Relaxed point defects in Al2GaN3 (Cmc21)

Each is one defect in a periodic cell, named by the atoms that it adds and removes. Nearby atoms may have rearranged, and its site needn't be the most stable one. Unless it was free, the lattice is the bulk crystal's, which may come from another functional.

Ga in place of one N atom (Al32Ga17N47, charge +4), loosely relaxed in r2SCAN:
96
Lattice="0 10.8402 0 -9.3913 5.4201 0 0 5.4201 10.1125" pbc="T T T"
Al -6.271 3.64 0.002
Al -7.852 11.764 0.002
Al -3.107 8.844 0.158
Ga -4.899 11.849 0.19
Ga -1.069 1.179 0.274
N -4.616 9.934 0.535
N -4.68 4.436 0.57
N -1.589 4.508 0.629
N -0.02 7.202 0.564
N -6.275 7.273 0.64
N -7.749 9.968 0.639
N -1.638 10.043 0.573
N -3.045 12.597 0.564
N -7.803 15.41 0.637
N -3.073 7.138 0.684
N -6.408 12.741 0.7
Ga -4.68 4.501 2.532
Al -1.557 4.525 2.532
Al -6.231 7.245 2.54
Al -1.556 9.948 2.529
Al -7.778 9.959 2.548
Ga -9.378 12.642 2.53
Al -3.107 12.658 2.522
Al -7.798 15.367 2.543
Al -3.096 7.192 2.582
Ga -4.674 9.932 2.566
Al -6.298 12.686 2.606
Ga -9.347 7.229 2.855
N -3.064 3.581 3.133
N -4.681 6.36 3.098
N -3.061 9.006 3.115
N -9.361 9.095 3.083
N -4.685 11.809 3.059
N -9.379 14.515 3.07
N -7.738 6.305 3.173
N -1.573 6.288 3.159
N -6.273 9.014 3.159
N -7.785 11.722 3.175
N -1.598 11.726 3.154
N -6.289 14.457 3.174
Ga -4.667 6.342 5.041
Al -1.537 6.333 5.034
Al -3.086 9.058 5.024
Ga -9.365 14.484 5.04
Al -3.091 14.462 5.026
Al -6.225 9.038 5.065
Ga -9.338 9.079 5.072
Al -7.79 11.749 5.062
Ga -4.666 11.785 5.057
Al -1.563 11.755 5.096
Al -6.252 14.464 5.057
Al -7.75 17.16 5.1
N -3.055 7.274 5.644
N -4.653 9.919 5.605
N -9.37 12.615 5.629
N -4.66 15.323 5.619
N -9.349 18.035 5.591
N -1.574 4.554 5.66
N -6.238 7.258 5.729
N -7.739 9.975 5.689
N -1.578 9.977 5.677
N -6.275 12.688 5.679
N -3.06 12.715 5.714
N -7.76 15.388 5.695
Al -3.069 7.36 7.483
Ga -4.723 15.318 7.528
Al -1.447 15.336 7.498
Al -7.755 9.932 7.568
Ga -4.661 9.97 7.562
Al -1.553 9.984 7.562
Ga -9.348 12.656 7.554
Al -6.235 12.67 7.561
Al -3.081 12.696 7.606
Al -7.78 15.37 7.574
Ga -9.33 18.052 7.568
Al -6.202 18.08 7.617
N -9.327 19.916 8.132
N -1.604 6.296 8.23
N -6.244 9.018 8.23
N -3.055 9.055 8.198
N -7.762 11.729 8.211
N -4.66 11.835 8.164
N -1.568 11.755 8.215
N -6.277 14.434 8.218
N -9.369 14.504 8.152
N -7.722 17.138 8.231
N -3.029 14.575 8.334
N -4.53 17.179 8.271
Al -2.96 16.405 9.316
Al -3.107 9.019 10.076
Al -7.644 11.682 10.052
Ga -4.676 11.706 10.11
Al -1.551 11.718 10.106
Al -6.237 14.46 10.096
Ga -9.361 14.616 10.064
Ga -9.385 19.888 10.076

Ga in place of one N atom (Al32Ga17N47, charge +6), loosely relaxed in r2SCAN:
96
Lattice="0 10.8402 0 -9.3913 5.4201 0 0 5.4201 10.1125" pbc="T T T"
Al -1.617 6.308 0.006
N -4.697 4.464 0.537
N -0.018 7.193 0.513
N -4.711 9.897 0.544
N -7.792 9.982 0.544
N 0 1.762 0.564
N -1.609 4.54 0.633
N -6.302 7.257 0.562
N -1.631 9.961 0.627
N -6.322 12.692 0.584
N -3.088 12.674 0.621
N -7.784 15.38 0.59
N -3.135 7.247 0.665
Al -5.913 7.522 2.284
Al -7.887 14.914 2.312
Ga -0.32 1.976 2.399
Ga -4.609 4.442 2.423
Al -1.595 4.544 2.512
Ga -0.038 7.15 2.479
Al -3.058 7.267 2.529
Al -1.598 9.945 2.499
Al -7.83 9.956 2.454
Ga -4.658 9.99 2.497
Al -6.27 12.568 2.476
Al -3.153 12.656 2.505
N -3.084 3.582 3.147
N 0.001 3.678 3.09
N -6.312 9.049 3.124
N -0.045 9.051 3.082
N -7.798 11.725 3.124
N -4.708 11.814 3.096
N -4.828 6.312 3.178
N -1.629 6.292 3.172
N -3.108 9.013 3.16
N -1.626 11.715 3.162
N -6.322 14.535 3.236
Ga -6.336 16.356 4.275
Al -6.284 9.037 5.016
Ga -0.024 9.038 5.032
Al -7.821 11.683 5.032
Al -3.107 14.438 5.035
Ga -0.022 3.646 5.06
Al -1.501 6.323 5.063
Al -3.082 9.074 5.054
Ga -4.672 11.693 5.06
Al -1.598 11.756 5.061
Al -6.235 14.215 5.217
Ga -4.432 6.416 5.278
N -6.288 7.171 5.602
N -4.693 9.836 5.601
N -9.335 12.616 5.606
N -4.745 15.342 5.569
N -7.711 15.417 5.602
N -1.63 4.563 5.676
N -2.94 7.328 5.736
N -7.795 9.92 5.665
N -1.572 9.993 5.675
N -6.296 12.522 5.721
N -3.121 12.675 5.672
N -0.089 12.66 5.675
Al -7.954 17.234 6.012
Al -3.043 7.267 7.639
Al -7.824 9.944 7.558
Ga -4.669 9.916 7.554
Al -1.584 9.948 7.572
Ga -9.379 12.608 7.566
Al -6.274 12.568 7.611
Al -3.157 12.648 7.564
Ga -4.673 15.329 7.603
Al -1.599 15.389 7.571
Ga -0.206 12.743 7.681
Al -7.809 15.259 7.662
Al -6.173 18.108 7.654
N -7.805 17.151 7.998
N -0.011 9.063 8.114
N -4.694 11.759 8.134
N -0.019 14.549 8.148
N -4.648 17.204 8.108
N -1.58 6.3 8.219
N -6.298 9.015 8.17
N -3.082 9.024 8.214
N -7.797 11.698 8.224
N -1.67 11.706 8.238
N -6.278 14.388 8.153
N -3.092 14.419 8.197
Al -6.251 9.04 10.042
Ga -4.671 11.724 10.046
Al -6.272 14.48 10.041
Al -3.104 9.025 10.087
Ga -0.023 9.067 10.068
Al -7.831 11.74 10.089
Al -3.134 14.446 10.095
Ga -0.064 14.487 10.069
Al -1.594 17.138 10.088
Al -7.843 17.18 10.05
Ga -4.673 17.179 10.098

Ga in place of one N atom (Al32Ga17N47, charge -2), relaxed in r2SCAN:
96
Lattice="0 10.8402 0 -9.3913 5.4201 0 0 5.4201 10.1125" pbc="T T T"
Al -3.055 3.556 0.008
Al -1.578 6.38 0.004
Al -6.337 8.976 0.009
Ga 0 9.121 0.012
Al -7.813 11.798 0.004
Ga 0 1.789 0.478
N -4.652 4.428 0.549
N -4.739 9.848 0.549
N -6.153 7.198 0.626
N 0.001 7.224 0.565
N -1.699 9.861 0.64
N -3.238 12.617 0.625
N -7.691 15.28 0.64
N -1.673 4.672 0.657
N -3.082 7.247 0.65
N -7.72 10.089 0.657
N -6.309 12.666 0.65
Ga -4.681 4.475 2.505
Al -1.559 4.519 2.536
Al -6.279 7.19 2.511
Al -3.11 7.212 2.539
Ga 0 7.216 2.542
Al -7.832 9.939 2.537
Ga -4.71 9.896 2.505
Al -1.585 9.942 2.532
Al -6.281 12.632 2.539
Al -3.111 12.61 2.51
Al -7.805 15.361 2.533
Ga -9.389 7.196 2.664
N -3.079 3.556 3.144
N -4.684 6.339 3.085
N -6.312 8.977 3.144
N 0 9.08 3.113
N -4.707 11.759 3.084
N 0 3.707 3.191
N -1.601 6.3 3.2
N -3.105 8.988 3.154
N -7.79 11.719 3.2
N -6.286 14.407 3.154
N -7.717 6.246 3.257
N -1.673 11.667 3.255
Ga -4.701 6.316 5.031
Al -6.272 9.006 5.034
Al -3.128 9.018 5.034
Ga -4.689 11.737 5.03
Al -6.263 14.438 5.034
Al -3.119 14.426 5.033
Ga 0 3.626 5.089
Al -1.56 6.314 5.109
Ga 0 9.008 5.113
Al -7.83 11.733 5.109
Al -1.594 11.712 5.091
Al -7.796 17.132 5.092
N -4.701 9.875 5.61
N 0.001 12.577 5.641
N -4.69 15.294 5.61
N -1.626 4.509 5.685
N -6.29 7.246 5.697
N -3.114 7.25 5.661
N 0.001 7.161 5.719
N -7.765 9.929 5.685
N -1.632 9.941 5.69
N -6.276 12.669 5.662
N -3.101 12.665 5.697
N -7.759 15.361 5.691
Al -3.165 7.214 7.543
Al -6.226 12.633 7.543
Al -7.786 9.892 7.557
Ga -4.684 9.898 7.574
Al -1.59 9.942 7.567
Al -3.121 12.635 7.574
Ga 0 12.625 7.597
Ga -4.707 15.317 7.574
Al -1.605 15.312 7.557
Al -7.801 15.361 7.567
Al -6.27 18.054 7.574
Ga 0 7.189 7.874
N -1.739 6.212 8.11
N -0.001 9.175 8.052
N -7.653 11.631 8.111
N -4.663 11.756 8.136
N 0 14.5 8.144
N -4.728 17.176 8.136
N -6.275 8.968 8.216
N -3.08 8.978 8.212
N -1.614 11.725 8.215
N -6.312 14.397 8.212
N -3.116 14.388 8.216
N -7.778 17.144 8.215
Al -7.562 11.597 10.014
Al -1.829 17.018 10.013
Ga -0.002 9.293 10.055
Ga -4.606 11.703 10.105
Al -3.182 14.391 10.111
Ga -4.786 17.123 10.104
Al -6.208 19.811 10.111

Ga in place of one N atom (Al32Ga17N47, charge +3, atomic moments summing to 0.6 μB), loosely relaxed in r2SCAN:
96
Lattice="0 10.8402 0 -9.3913 5.4201 0 0 5.4201 10.1125" pbc="T T T"
Al -6.271 3.645 -0.001
Ga -4.679 6.291 0
Al -7.845 11.76 0.003
Al -3.123 8.868 0.147
Ga -4.875 11.819 0.152
Ga -0.939 1.28 0.541
N -4.671 4.435 0.561
N -1.565 4.5 0.619
N -0.012 7.215 0.558
N -6.28 7.27 0.639
N -4.639 9.923 0.559
N -7.756 9.971 0.63
N -1.636 10.068 0.582
N -3 12.601 0.583
N -7.803 15.432 0.628
N -3.071 7.152 0.674
N -6.381 12.735 0.684
Ga -4.682 4.493 2.522
Al -1.546 4.506 2.525
Al -6.251 7.236 2.543
Al -7.797 9.94 2.537
Ga -9.382 12.645 2.526
Al -7.805 15.38 2.543
Al -3.102 7.187 2.572
Ga -4.689 9.927 2.569
Al -1.573 9.954 2.552
Al -3.117 12.642 2.552
Al -6.301 12.677 2.591
Ga -9.387 7.172 2.785
N -3.071 3.576 3.131
N -1.576 6.279 3.146
N -4.69 6.352 3.085
N -3.076 8.994 3.113
N -9.364 9.062 3.091
N -4.702 11.802 3.07
N -9.386 14.517 3.072
N -7.74 6.299 3.202
N -6.284 9.007 3.162
N -7.791 11.713 3.164
N -6.294 14.45 3.164
N -1.669 11.69 3.256
Ga -4.676 6.339 5.028
Al -1.539 6.326 5.027
Al -3.093 9.059 5.018
Al -3.096 14.459 5.026
Al -6.232 9.037 5.065
Ga -9.341 9.054 5.055
Al -7.798 11.746 5.055
Ga -4.669 11.787 5.063
Al -1.578 11.751 5.136
Ga -9.368 14.483 5.05
Al -6.251 14.466 5.051
Al -7.76 17.163 5.101
N -1.574 4.539 5.634
N -3.068 7.273 5.614
N -4.66 9.92 5.606
N -9.371 12.613 5.615
N -4.661 15.326 5.627
N -9.355 18.026 5.62
N -6.24 7.259 5.731
N -7.747 9.969 5.682
N -1.588 9.966 5.686
N -6.281 12.689 5.673
N -3.076 12.723 5.741
N -7.753 15.389 5.687
Al -3.069 7.35 7.454
Al -1.457 15.343 7.471
Al -7.761 9.936 7.561
Ga -4.66 9.969 7.565
Al -1.552 9.981 7.562
Ga -9.362 12.66 7.561
Al -6.235 12.675 7.554
Al -3.083 12.706 7.628
Ga -4.697 15.337 7.553
Al -7.771 15.38 7.561
Ga -9.33 18.055 7.58
Al -6.197 18.085 7.617
N -1.613 6.295 8.116
N -9.36 14.533 8.092
N -9.336 19.924 8.13
N -6.249 9.022 8.227
N -3.056 9.047 8.193
N -7.754 11.729 8.184
N -4.663 11.835 8.166
N -1.57 11.754 8.219
N -6.268 14.441 8.216
N -7.715 17.144 8.231
N -3.019 14.582 8.34
N -4.524 17.194 8.27
Al -2.789 16.493 9.379
Al -7.67 11.717 10.029
Ga -9.339 14.532 10.015
Al -3.087 9.016 10.074
Al -1.543 11.713 10.111
Al -6.248 14.46 10.1
Ga -0.001 14.49 10.075

Ga in place of one N atom (Al32Ga17N47, charge +1, atomic moments summing to 2 μB), loosely relaxed in r2SCAN:
96
Lattice="0 10.8402 0 -9.3913 5.4201 0 0 5.4201 10.1125" pbc="T T T"
N -9.39 12.617 0.548
N -4.681 4.459 0.553
N -1.644 4.611 0.629
N -6.217 7.238 0.624
N -3.083 7.247 0.635
N -4.707 9.879 0.553
N -1.649 9.901 0.623
N -7.745 10.031 0.629
N -6.305 12.669 0.635
N -3.171 12.658 0.623
N -7.739 15.321 0.624
Ga -0.001 1.784 0.672
Ga -4.686 4.496 2.514
Al -1.575 4.536 2.533
Al -6.258 7.22 2.524
Al -3.114 7.228 2.53
Ga -4.701 9.916 2.514
Al -1.584 9.935 2.528
Al -7.813 9.956 2.533
Ga -9.389 12.639 2.52
Al -6.273 12.648 2.53
Al -3.13 12.64 2.524
Al -7.804 15.355 2.529
Ga -9.389 7.215 2.993
N -3.078 3.576 3.141
N -4.685 6.357 3.079
N -6.311 8.997 3.141
N -3.097 9.003 3.144
N -4.703 11.777 3.079
N -6.291 14.423 3.144
N -9.39 14.508 3.083
N -7.723 6.264 3.23
N -1.601 6.308 3.162
N -9.39 9.137 3.163
N -7.787 11.728 3.162
N -1.665 11.684 3.23
Ga -4.691 6.331 5.031
Al -6.263 9.025 5.035
Al -3.127 9.027 5.031
Ga -4.697 11.751 5.031
Al -6.26 14.446 5.031
Al -3.125 14.445 5.035
Al -1.575 6.328 5.056
Ga -9.389 9.102 5.112
Al -7.813 11.748 5.056
Al -1.62 11.714 5.109
Ga -9.389 14.461 5.054
Al -7.769 17.134 5.109
N -4.694 9.892 5.607
N -9.389 12.599 5.641
N -4.693 15.312 5.607
N -9.39 18.019 5.577
N -1.626 4.545 5.679
N -6.282 7.26 5.692
N -3.098 7.258 5.66
N -1.616 9.943 5.684
N -7.762 9.965 5.679
N -6.29 12.678 5.66
N -3.105 12.681 5.692
N -7.771 15.363 5.685
Al -3.147 7.24 7.535
Al -6.241 12.66 7.535
Al -7.795 9.914 7.55
Ga -4.689 9.918 7.563
Al -1.596 9.941 7.557
Ga -9.389 12.628 7.612
Al -3.128 12.653 7.572
Ga -4.698 15.339 7.563
Al -1.592 15.335 7.55
Al -7.792 15.361 7.557
Ga -9.389 18.05 7.571
Al -6.26 18.073 7.572
N -1.652 6.273 8.146
N -7.736 11.692 8.146
N -4.688 11.779 8.138
N -9.39 14.535 8.091
N -4.7 17.199 8.138
N -9.39 19.923 8.12
N -6.29 8.999 8.214
N -3.085 8.997 8.206
N -1.608 11.722 8.195
N -6.303 14.417 8.207
N -3.098 14.42 8.215
N -7.78 17.141 8.196
Al -7.506 11.574 9.98
Ga -9.39 14.778 10.001
Al -1.882 16.994 9.98
Al -3.11 9.017 10.098
Ga -4.626 11.73 10.096
Al -1.583 11.79 10.095
Al -6.278 14.437 10.098
Al -3.162 14.403 10.104
Ga -4.763 17.15 10.096
Al -7.805 17.21 10.096
Al -6.225 19.824 10.104
Ga -9.39 19.901 10.089

Ga in place of one N atom (Al32Ga17N47, charge +5, atomic moments summing to 0.6 μB), loosely relaxed in r2SCAN:
96
Lattice="0 10.8402 0 -9.3913 5.4201 0 0 5.4201 10.1125" pbc="T T T"
Al -1.613 6.301 0.016
Ga -4.67 11.756 0
N -4.691 4.464 0.545
N -0.012 7.188 0.512
N -1.602 4.531 0.636
N -9.379 7.172 0.566
N -6.295 7.259 0.551
N -4.701 9.892 0.555
N -7.784 9.979 0.556
N -1.62 9.962 0.634
N -6.318 12.687 0.591
N -3.081 12.672 0.631
N -7.78 15.376 0.572
N -3.126 7.242 0.666
Al -5.964 7.493 2.292
Al -7.882 14.993 2.319
Ga -0.258 1.937 2.425
Ga -4.617 4.453 2.451
Al -1.588 4.53 2.518
Ga -0.032 7.155 2.485
Al -3.081 7.253 2.538
Al -1.596 9.937 2.509
Al -7.821 9.96 2.466
Ga -4.658 9.983 2.507
Al -6.271 12.597 2.49
Al -3.138 12.659 2.516
N -6.304 9.047 3.127
N -9.377 9.088 3.093
N -0.033 9.05 3.076
N -7.793 11.726 3.126
N -4.704 11.816 3.095
N -3.078 3.582 3.161
N -4.799 6.321 3.162
N -1.625 6.286 3.166
N -3.104 9.009 3.162
N -1.612 11.708 3.17
N -6.311 14.522 3.213
Ga -6.679 16.55 4.03
Al -6.277 9.035 5.022
Ga -0.015 9.036 5.033
Al -7.815 11.71 5.034
Ga -0.007 3.646 5.065
Al -1.531 6.32 5.063
Al -3.099 9.045 5.057
Ga -4.68 11.718 5.061
Al -1.592 11.737 5.07
Al -3.091 14.428 5.057
Ga -4.521 6.325 5.202
Al -6.203 14.319 5.165
N -6.301 7.181 5.617
N -4.695 9.853 5.6
N -9.356 12.613 5.603
N -4.681 15.298 5.621
N -7.723 15.421 5.618
N -1.609 4.556 5.681
N -3.016 7.282 5.709
N -7.782 9.936 5.665
N -1.579 9.969 5.678
N -6.298 12.596 5.693
N -3.104 12.66 5.68
N -0.088 12.655 5.689
Al -7.948 17.232 6.041
Al -3.068 7.248 7.613
Al -7.813 9.945 7.558
Ga -4.668 9.919 7.553
Al -1.582 9.934 7.574
Ga -9.384 12.607 7.561
Al -6.268 12.595 7.585
Al -3.148 12.644 7.57
Ga -4.654 15.321 7.6
Al -1.591 15.386 7.574
Ga -0.204 12.737 7.693
Al -7.801 15.249 7.653
Al -6.162 18.105 7.651
N -7.801 17.146 8.012
N -0.005 9.059 8.122
N -4.697 11.765 8.129
N -0.009 14.547 8.149
N -4.653 17.192 8.135
N -1.588 6.301 8.218
N -6.291 9.013 8.175
N -3.083 9.009 8.21
N -7.788 11.706 8.205
N -1.666 11.693 8.245
N -6.269 14.398 8.17
N -3.073 14.409 8.216
Ga -4.667 11.726 10.048
Al -6.263 14.48 10.047
Al -6.244 9.033 10.051
Al -3.103 9.02 10.091
Ga -0.012 9.058 10.079
Al -7.819 11.739 10.073
Al -3.124 14.44 10.109
Ga -0.054 14.484 10.072
Al -1.589 17.141 10.093
Al -7.833 17.175 10.056

Ga in place of one N atom (Al32Ga17N47, charge -1, atomic moments summing to 0.6 μB), loosely relaxed in r2SCAN:
96
Lattice="0 10.8402 0 -9.3913 5.4201 0 0 5.4201 10.1125" pbc="T T T"
Al -3.069 3.573 0.003
Al -1.59 6.365 0.002
Al -6.319 8.995 0.003
Al -3.179 8.963 0.001
Ga 0 9.075 0.008
Al -7.799 11.789 0.003
Al -6.211 14.386 0.001
Ga -0.003 1.793 0.559
N -4.664 4.431 0.554
N -1.661 4.646 0.649
N -6.247 7.199 0.62
N -3.109 7.234 0.644
N 0.001 7.198 0.561
N -1.682 9.846 0.642
N -4.725 9.851 0.554
N -3.143 12.618 0.619
N -6.281 12.659 0.644
N -7.71 15.271 0.641
N -7.721 10.071 0.651
Ga -4.682 4.475 2.513
Al -1.557 4.519 2.539
Al -6.288 7.194 2.522
Al -3.119 7.214 2.536
Ga 0 7.212 2.535
Al -7.832 9.94 2.54
Ga -4.708 9.895 2.513
Al -1.585 9.935 2.541
Al -6.273 12.635 2.536
Al -3.103 12.613 2.521
Al -7.807 15.356 2.541
Ga -0.002 1.782 2.771
N -3.077 3.558 3.145
N -4.692 6.341 3.079
N -6.314 8.978 3.146
N 0 9.077 3.106
N -4.7 11.762 3.079
N 0 3.721 3.211
N -1.606 6.302 3.184
N -3.105 8.986 3.155
N -7.785 11.722 3.185
N -6.287 14.408 3.155
N -7.719 6.245 3.264
N -1.675 11.663 3.266
Ga -4.701 6.32 5.031
Al -6.269 9.009 5.037
Al -3.128 9.019 5.036
Ga -4.69 11.74 5.031
Al -6.263 14.439 5.036
Al -3.122 14.429 5.037
Ga 0 3.638 5.108
Al -1.569 6.313 5.086
Ga 0 9.023 5.094
Al -7.822 11.733 5.087
Al -1.599 11.714 5.107
Al -7.794 17.135 5.106
N -4.699 9.879 5.612
N 0 12.583 5.646
N -4.692 15.299 5.612
N -1.63 4.519 5.688
N -6.287 7.249 5.703
N -3.11 7.249 5.663
N 0 7.164 5.684
N -7.761 9.939 5.688
N -1.63 9.94 5.691
N -6.282 12.669 5.663
N -3.104 12.669 5.703
N -7.761 15.36 5.69
Al -3.153 7.221 7.543
Al -6.238 12.641 7.543
Al -7.792 9.895 7.553
Ga -4.686 9.904 7.574
Al -1.593 9.944 7.565
Al -3.129 12.64 7.58
Ga 0 12.62 7.602
Ga -4.704 15.324 7.574
Al -1.599 15.314 7.552
Al -7.798 15.364 7.563
Al -6.262 18.06 7.58
Ga -0.001 7.207 7.74
N 0 9.161 8.047
N -1.696 6.232 8.117
N -7.698 11.653 8.117
N -4.682 11.763 8.143
N 0 14.498 8.143
N -4.71 17.183 8.143
N -6.282 8.98 8.221
N -3.081 8.983 8.213
N -1.619 11.722 8.215
N -6.31 14.403 8.213
N -3.109 14.399 8.221
N -7.772 17.143 8.216
Al -7.605 11.544 9.983
Ga -9.382 14.726 10.029
Al -1.786 16.958 9.985
Ga -4.649 11.708 10.108
Ga -4.741 17.129 10.108

Al in place of one N atom (Al33Ga16N47, charge +2), loosely relaxed in r2SCAN:
96
Lattice="0 10.8402 0 -9.3913 5.4201 0 0 5.4201 10.1125" pbc="T T T"
Al -1.555 6.286 0.011
Ga -4.681 11.764 0.001
N -4.729 4.483 0.565
N -3.085 7.223 0.627
N -6.301 7.283 0.634
N -4.611 9.914 0.57
N -7.62 10.055 0.577
N -9.366 12.576 0.554
N -6.257 12.707 0.616
N -7.795 15.393 0.629
N -1.704 4.535 0.737
N -1.596 9.875 0.661
N -2.901 12.752 0.699
Al -0.92 2.883 1.128
Ga -4.724 4.48 2.523
Al -6.268 7.22 2.532
Al -3.152 7.226 2.521
Al -7.823 9.917 2.451
Ga -4.707 9.901 2.539
Ga -9.378 12.633 2.516
Al -6.28 12.618 2.512
Al -7.796 15.303 2.535
Al -1.616 9.858 2.568
Ga -0.025 12.237 2.626
Al -3.143 12.612 2.629
Al -1.694 4.645 2.665
N -0.094 3.579 2.893
N -4.702 6.339 3.086
N -6.334 8.989 3.139
N -7.801 11.678 3.126
N -4.721 11.76 3.087
N -6.297 14.377 3.142
N -9.39 14.488 3.093
N -3.118 3.568 3.195
N -7.727 6.23 3.182
N -1.617 6.372 3.19
N -3.134 8.964 3.171
N -1.715 11.592 3.277
Ga -0.014 3.58 4.996
Ga -4.686 6.326 5.05
Al -6.274 9.02 5.034
Al -7.818 11.716 5.017
Al -6.252 14.422 5.024
Al -1.574 6.339 5.07
Al -3.131 9.007 5.06
Ga -4.705 11.74 5.062
Al -1.611 11.693 5.125
Al -3.135 14.428 5.089
Ga -9.381 14.464 5.065
Al -7.78 17.153 5.062
N -1.596 4.533 5.643
N -7.812 9.934 5.639
N -4.704 9.881 5.612
N -9.378 12.584 5.593
N -0.001 12.573 5.588
N -4.697 15.307 5.624
N -7.74 15.381 5.607
N -3.087 7.237 5.71
N -6.281 7.254 5.682
N -1.619 9.922 5.692
N -6.315 12.652 5.676
N -3.104 12.662 5.717
Al -7.821 9.925 7.548
Ga -9.37 12.629 7.52
Al -1.55 15.337 7.549
Al -7.723 15.418 7.451
Al -3.096 7.237 7.587
Ga -4.695 9.932 7.561
Al -1.567 9.944 7.56
Al -3.115 12.643 7.603
Al -6.26 12.655 7.564
Ga -4.664 15.351 7.573
Ga -9.378 18.042 7.567
Al -6.237 18.095 7.569
N -9.313 14.556 7.895
N -9.382 19.905 8.136
N -1.567 6.285 8.233
N -6.299 9.024 8.198
N -3.074 9.012 8.215
N -7.791 11.716 8.214
N -1.593 11.7 8.226
N -4.698 11.789 8.152
N -6.284 14.434 8.201
N -3.065 14.429 8.209
N -7.75 17.153 8.172
N -4.66 17.221 8.171
Ga -8.858 14.408 9.692
Al -6.273 9.047 10.085
Al -3.188 9.088 10.071
Al -7.743 11.723 10.09
Ga -4.691 11.751 10.101
Al -3.095 14.401 10.099
Al -6.158 14.48 10.093
Al -1.626 16.981 10.092
Al -7.765 17.206 10.065
Ga -9.375 19.85 10.094

Al in place of one N atom (Al33Ga16N47, charge +4), loosely relaxed in r2SCAN:
96
Lattice="0 10.8402 0 -9.3913 5.4201 0 0 5.4201 10.1125" pbc="T T T"
Al -3.12 8.855 0.137
Ga -4.895 11.824 0.171
N -4.631 9.924 0.548
N -4.675 4.433 0.561
N -1.583 4.499 0.628
N -0.02 7.211 0.556
N -6.27 7.267 0.64
N -7.758 9.964 0.634
N -1.642 10.054 0.579
N -3.035 12.591 0.574
N -7.811 15.421 0.638
N -3.069 7.146 0.671
N -6.401 12.734 0.688
Al -1.244 11.93 0.764
Ga -4.686 4.51 2.52
Al -1.556 4.534 2.527
Al -6.215 7.245 2.535
Al -1.554 9.888 2.545
Al -7.77 9.972 2.537
Ga -9.37 12.635 2.521
Al -3.167 12.69 2.542
Al -7.794 15.366 2.541
Al -3.093 7.19 2.569
Ga -4.682 9.929 2.561
Al -6.3 12.687 2.595
Ga -9.249 7.286 2.884
N -1.557 11.752 2.981
N -3.07 3.594 3.133
N -4.673 6.36 3.092
N -3.071 9.006 3.118
N -9.352 9.131 3.101
N -4.696 11.802 3.074
N -9.369 14.507 3.08
N -7.702 6.293 3.193
N -1.569 6.297 3.152
N -6.275 9.012 3.162
N -7.779 11.728 3.176
N -6.285 14.455 3.172
Ga -4.666 6.343 5.033
Al -1.536 6.337 5.032
Al -3.095 9.06 5.023
Al -3.093 14.472 5.022
Al -6.226 9.04 5.069
Ga -9.331 9.107 5.077
Al -7.791 11.757 5.067
Ga -4.678 11.781 5.069
Al -1.552 11.761 5.067
Ga -9.354 14.47 5.053
Al -6.25 14.463 5.061
Al -7.729 17.149 5.113
N -9.343 18.041 5.545
N -1.575 4.549 5.639
N -3.062 7.281 5.617
N -4.656 9.92 5.606
N -1.575 9.99 5.646
N -9.37 12.613 5.634
N -4.66 15.326 5.623
N -6.231 7.261 5.734
N -7.732 9.983 5.697
N -6.275 12.691 5.686
N -3.05 12.711 5.679
N -7.758 15.382 5.706
Al -3.06 7.359 7.452
Ga -4.722 15.323 7.538
Al -1.451 15.349 7.474
Al -7.754 9.945 7.577
Ga -4.661 9.97 7.563
Al -1.542 9.978 7.556
Ga -9.377 12.641 7.58
Al -6.244 12.67 7.571
Al -3.074 12.694 7.59
Al -7.789 15.359 7.589
Ga -9.33 18.053 7.554
Al -6.197 18.083 7.62
N -1.626 6.289 8.143
N -9.332 19.916 8.115
N -6.246 9.02 8.229
N -3.054 9.054 8.183
N -7.769 11.735 8.223
N -4.655 11.838 8.15
N -1.563 11.753 8.196
N -6.275 14.436 8.223
N -9.373 14.495 8.164
N -7.724 17.141 8.217
N -3.025 14.576 8.325
N -4.522 17.184 8.274
Al -2.892 16.446 9.281
Al -3.096 9.02 10.062
Al -6.275 9.065 10.111
Al -7.694 11.718 10.074
Ga -4.678 11.708 10.099
Al -1.544 11.708 10.094
Ga -9.364 14.489 10.105
Al -6.247 14.455 10.102
Al -7.86 17.173 10.105
Ga -9.381 19.896 10.06
